Relaxed structures: P43212 ZnP2(001) on Fm-3m PbSe(100)

4 cells of ZnP2(001) on 5 of PbSe(100), with [010] along [01-3]; the film is strained by −3.5% and −3.5% in the plane and +2.7% along its normal. The learned potential PET-MAD placed the film on the substrate, for up to three pairs of terminations. DFT then relaxed up to 6 Å on each side of the interface, with the rest of the substrate held and the rest of the film rigid, and the same atoms of each slab alone.

The interface (64 P, 40 Pb, 40 Se and 32 Zn atoms), relaxed in r2SCAN+rVV10:
176
Lattice="4.3452 8.6904 0 -8.6904 4.3452 0 0 0 56" pbc="T T F"
Pb -2.178 2.171 7.416
Se -4.348 4.338 7.395
Se -0.002 4.338 7.395
Pb -6.523 6.516 7.416
Pb -2.178 6.516 7.416
Pb 2.167 6.516 7.416
Se -4.348 8.683 7.395
Se -0.003 8.683 7.395
Pb -2.178 10.861 7.416
Se -4.348 13.028 7.395
Se -2.177 2.169 10.3
Pb -4.349 4.345 10.293
Pb -0.003 4.345 10.293
Se -6.522 6.514 10.3
Se -2.177 6.514 10.3
Se 2.168 6.514 10.3
Pb -4.349 8.69 10.293
Pb -0.003 8.69 10.293
Pb 4.342 8.69 10.293
Se -2.177 10.859 10.3
Se 0 0 13.502
Pb -2.173 2.173 13.502
Se -4.345 4.345 13.502
Se 0 4.345 13.502
Pb -6.518 6.518 13.502
Pb -2.173 6.518 13.502
Pb 2.173 6.518 13.502
Se -4.345 8.69 13.502
Se 0 8.69 13.502
Pb -2.173 10.863 13.502
Pb 0 0 16.575
Se -2.173 2.173 16.575
Pb -4.345 4.345 16.575
Pb 0 4.345 16.575
Se -6.518 6.518 16.575
Se -2.173 6.518 16.575
Se 2.173 6.518 16.575
Pb -4.345 8.69 16.575
Pb 0 8.69 16.575
Se -2.173 10.863 16.575
Se 0 0 19.647
Pb -2.173 2.173 19.647
Se -4.345 4.345 19.647
Se 0 4.345 19.647
Pb -6.518 6.518 19.647
Pb -2.173 6.518 19.647
Pb 2.173 6.518 19.647
Se -4.345 8.69 19.647
Se 0 8.69 19.647
Pb -2.173 10.863 19.647
Pb 0 0 22.72
Se -2.173 2.173 22.72
Pb -4.345 4.345 22.72
Pb 0 4.345 22.72
Se -6.518 6.518 22.72
Se -2.173 6.518 22.72
Se 2.173 6.518 22.72
Pb -4.345 8.69 22.72
Pb 0 8.69 22.72
Se -2.173 10.863 22.72
Se -4.26 12.985 25.607
Pb -2.348 2.239 25.714
Se -4.352 4.335 25.702
Pb 2.077 6.484 25.743
Pb -6.528 6.637 25.705
Se -4.303 8.654 25.727
Pb -2.139 10.865 25.693
Se -0.025 4.278 25.778
Pb -2.154 6.537 25.777
Se -0.013 8.653 25.754
Pb -0.478 0.457 28.36
Se 2.505 6.766 28.554
Pb -3.788 9.198 28.996
Pb -4.876 5.05 29.143
Se -3.274 2.236 29.217
Se -1.995 6.208 29.229
Pb -0.718 3.663 29.25
Se -6.14 7.661 29.433
Pb 0.328 8.09 29.739
Se -2.883 12.083 29.666
Zn -3.982 2.335 31.59
Zn -6.234 8.669 31.645
Zn -8.286 4.365 31.667
Zn -1.933 6.583 31.689
P -2.686 8.826 31.75
P -0.414 2.296 31.788
P 1.676 6.602 31.801
P -4.787 4.524 31.884
P -1.114 9.768 32.945
P -2.163 2.152 33.037
P 3.221 7.56 33.017
P 1.057 3.207 33.116
P -6.509 4.363 33.149
P -3.287 5.411 33.148
P -0.042 6.455 33.076
P -4.374 8.668 33.056
P 0.092 4.688 34.338
P 2.277 9.042 34.268
P -2.033 11.201 34.282
P -4.229 6.922 34.351
Zn -2.114 3.946 34.529
Zn 0.026 8.339 34.451
Zn -4.281 10.503 34.486
Zn -6.435 6.178 34.576
Zn -1.024 0.617 36.336
Zn -5.354 2.786 36.35
Zn 1.178 4.973 36.362
Zn -3.155 7.155 36.376
P -0.939 7.895 36.538
P -5.291 10.062 36.541
P -3.135 3.534 36.557
P -7.489 5.709 36.564
P -2.152 2.047 37.808
P 1.097 3.125 37.782
P -6.497 4.22 37.808
P -3.248 5.298 37.782
P 0.021 6.392 37.808
P 3.27 7.47 37.782
P -4.324 8.565 37.808
P -1.075 9.643 37.782
P -0.677 3.002 39.033
P -5.022 5.174 39.033
P 1.496 7.347 39.033
P -2.849 9.52 39.033
Zn -1.42 5.226 39.226
Zn -5.765 7.399 39.226
Zn 0.753 9.572 39.226
Zn -3.592 11.744 39.226
Zn -0.435 1.936 41.08
Zn -4.78 4.109 41.08
Zn 1.738 6.282 41.08
Zn -2.607 8.454 41.08
P -1.873 6.231 41.273
P -6.218 8.403 41.273
P 0.299 10.576 41.273
P -4.046 12.748 41.273
P -2.284 2.009 42.496
P 0.984 3.086 42.525
P -6.629 4.181 42.496
P -3.361 5.259 42.525
P -0.112 6.354 42.496
P 3.156 7.431 42.525
P -4.457 8.527 42.496
P -1.189 9.604 42.525
P -2.403 3.784 43.748
P -6.748 5.957 43.748
P -0.23 8.129 43.748
P -4.575 10.302 43.748
Zn -0.18 4.529 43.944
Zn -4.525 6.701 43.944
Zn 1.993 8.874 43.944
Zn -2.352 11.047 43.944
Zn -3.47 3.512 45.781
Zn -7.816 5.684 45.781
Zn -1.298 7.857 45.781
Zn -5.643 10.029 45.781
P 0.838 4.942 45.972
P -3.507 7.114 45.972
P 3.011 9.287 45.972
P -1.334 11.459 45.972
P -2.388 2.041 47.227
P 1.001 3.179 47.198
P -6.733 4.214 47.227
P -3.344 5.352 47.198
P -0.216 6.386 47.227
P 3.173 7.524 47.198
P -4.561 8.559 47.227
P -1.172 9.697 47.198
Zn -1 3.504 48.262
Zn -5.346 5.676 48.262
Zn 1.172 7.849 48.262
Zn -3.173 10.021 48.262
P -1.699 5.677 48.627
P -6.045 7.85 48.627
P 0.473 10.022 48.627
P -3.872 12.195 48.627

The strained slab of P43212 ZnP2(001) alone (64 P and 32 Zn atoms), relaxed in r2SCAN+rVV10:
96
Lattice="4.3452 8.6904 0 -8.6904 4.3452 0 0 0 30.24" pbc="T T F"
P -0.508 2.485 6.618
P -4.853 4.657 6.619
P 1.665 6.83 6.617
P -2.68 9.002 6.618
Zn -4.1 2.503 6.997
Zn -8.446 4.676 6.997
Zn -1.927 6.848 6.997
Zn -6.273 9.021 6.997
P -2.11 2.18 8.029
P 1.001 3.218 8.048
P -6.456 4.353 8.029
P -3.343 5.39 8.048
P 0.063 6.525 8.029
P 3.173 7.562 8.048
P -4.283 8.698 8.029
P -1.171 9.735 8.048
P 0.103 4.731 9.282
P -4.242 6.904 9.282
P 2.276 9.076 9.283
P -2.07 11.249 9.282
Zn -2.122 4.002 9.483
Zn -6.468 6.175 9.483
Zn 0.05 8.347 9.483
Zn -4.295 10.52 9.483
Zn -1.008 0.636 11.325
Zn -5.354 2.808 11.325
Zn 1.164 4.981 11.325
Zn -3.181 7.154 11.325
P -3.134 3.553 11.518
P -7.479 5.725 11.518
P -0.961 7.898 11.518
P -5.306 10.071 11.518
P 1.092 3.139 12.748
P -3.253 5.312 12.748
P 3.265 7.485 12.748
P -1.08 9.657 12.748
P -2.157 2.061 12.774
P -6.502 4.234 12.774
P 0.016 6.406 12.774
P -4.329 8.579 12.774
P -0.682 3.016 14
P -5.027 5.189 14
P 1.491 7.361 14
P -2.854 9.534 14
Zn -1.425 5.241 14.192
Zn -5.77 7.413 14.192
Zn 0.748 9.586 14.192
Zn -3.597 11.759 14.192
Zn -0.44 1.951 16.046
Zn -4.785 4.123 16.046
Zn 1.733 6.296 16.046
Zn -2.612 8.468 16.046
P -1.878 6.245 16.239
P -6.223 8.418 16.239
P 0.295 10.59 16.239
P -4.051 12.763 16.239
P -2.289 2.023 17.462
P 0.979 3.1 17.491
P -6.634 4.196 17.462
P -3.366 5.273 17.491
P -0.117 6.368 17.462
P 3.151 7.446 17.491
P -4.462 8.541 17.462
P -1.194 9.618 17.491
P -2.408 3.798 18.714
P -6.753 5.971 18.714
P -0.235 8.144 18.714
P -4.58 10.316 18.714
Zn -0.184 4.543 18.91
Zn -4.53 6.716 18.91
Zn 1.988 8.888 18.91
Zn -2.357 11.061 18.91
Zn -3.475 3.526 20.747
Zn -7.821 5.699 20.747
Zn -1.303 7.871 20.747
Zn -5.648 10.044 20.747
P 0.834 4.956 20.939
P -3.512 7.129 20.939
P 3.006 9.301 20.939
P -1.339 11.474 20.939
P -2.393 2.055 22.193
P 0.996 3.193 22.164
P -6.738 4.228 22.193
P -3.349 5.366 22.164
P -0.22 6.401 22.193
P 3.169 7.539 22.164
P -4.566 8.573 22.193
P -1.177 9.711 22.164
Zn -1.005 3.518 23.228
Zn -5.35 5.691 23.228
Zn 1.167 7.863 23.228
Zn -3.178 10.036 23.228
P -1.704 5.691 23.593
P -6.05 7.864 23.593
P 0.468 10.037 23.593
P -3.877 12.209 23.593
